Relaxed surfaces of Cs2Pd3S4 (Fmmm)

Miller indices refer to the conventional cell with roughly a = 6.2 Å, b = 10.7 Å, c = 13.9 Å. A slab's termination, or an adsorbate's site, needn't be the most stable one. Unless it was free, the lattice is the bulk crystal's, which may come from another functional.

A (001) slab (4 Cs, 6 Pd and 8 S atoms), relaxed in RPBE:
18
Lattice="6.3769 0 0 3.0843 5.5814 0 0 0 29.1335" pbc="T T F"
Cs 0 0 8.219
S 3.135 1.849 9.078
S 6.327 3.732 9.078
Pd 3.188 0 10.593
Pd 1.542 2.791 10.593
Pd 4.731 2.791 10.586
S 3.146 1.856 12.104
S 6.315 3.725 12.104
Cs 0 0 12.995
Cs 4.731 2.791 16.139
S 1.584 0.935 17.03
S 7.877 4.647 17.03
Pd 0 0 18.548
Pd 3.188 0 18.54
Pd 1.542 2.791 18.54
S 1.596 0.941 20.056
S 7.865 4.64 20.056
Cs 4.731 2.791 20.914

A (001) slab with OH added as an adsorbate (4 Cs, 1 H, 1 O, 6 Pd and 8 S atoms, net moment 1 μB), relaxed in RPBE with the first 9 atoms held:
20
Lattice="6.3769 0 0 3.0843 5.5814 0 0 0 29.1335" pbc="T T F"
Cs 0 0 6.969
S 3.135 1.849 7.828
S 6.327 3.732 7.828
Pd 3.188 0 9.343
Pd 1.542 2.791 9.343
Pd 4.731 2.791 9.336
S 3.146 1.856 10.854
S 6.315 3.725 10.854
Cs 0 0 11.745
Cs 6.291 3.682 14.938
S 3.162 1.834 15.797
S 3.078 5.545 15.755
Pd 1.568 0.889 17.301
Pd 4.756 0.857 17.306
Pd 3.082 3.701 17.306
S 3.155 1.83 18.744
S 3.065 5.538 18.809
Cs 6.602 3.878 20.419
H 1.56 0.905 20.547
O 2.339 1.369 20.918
